Relaxed crystal structures

CeCuAl (P-62m), relaxed in r2SCAN:
{"group": "P-62m", "cell": {"a": 7.055, "c": 4.212}, "sites": [["Ce", "3f", 0.4237, 0, 0], ["Cu", "1a", 0, 0, 0], ["Cu", "2d", "1/3", "2/3", 0.5], ["Al", "3g", 0.7707, 0, 0.5]]}

CeNiAl (P-62m), relaxed in r2SCAN:
{"group": "P-62m", "cell": {"a": 6.88, "c": 4.01}, "sites": [["Ce", "3f", 0.4251, 0, 0], ["Ni", "1a", 0, 0, 0], ["Ni", "2d", "1/3", "2/3", 0.5], ["Al", "3g", 0.77, 0, 0.5]]}

ScNiAl (P-62m), relaxed in r2SCAN:
{"group": "P-62m", "cell": {"a": 6.803, "c": 3.532}, "sites": [["Sc", "3f", 0.4133, 0, 0], ["Ni", "1a", 0, 0, 0], ["Ni", "2d", "1/3", "2/3", 0.5], ["Al", "3g", 0.7528, 0, 0.5]]}

HoNiAl (P-62m), relaxed in r2SCAN:
{"group": "P-62m", "cell": {"a": 6.956, "c": 3.787}, "sites": [["Ho", "3f", 0.4181, 0, 0], ["Ni", "1a", 0, 0, 0], ["Ni", "2d", "1/3", "2/3", 0.5], ["Al", "3g", 0.7645, 0, 0.5]]}
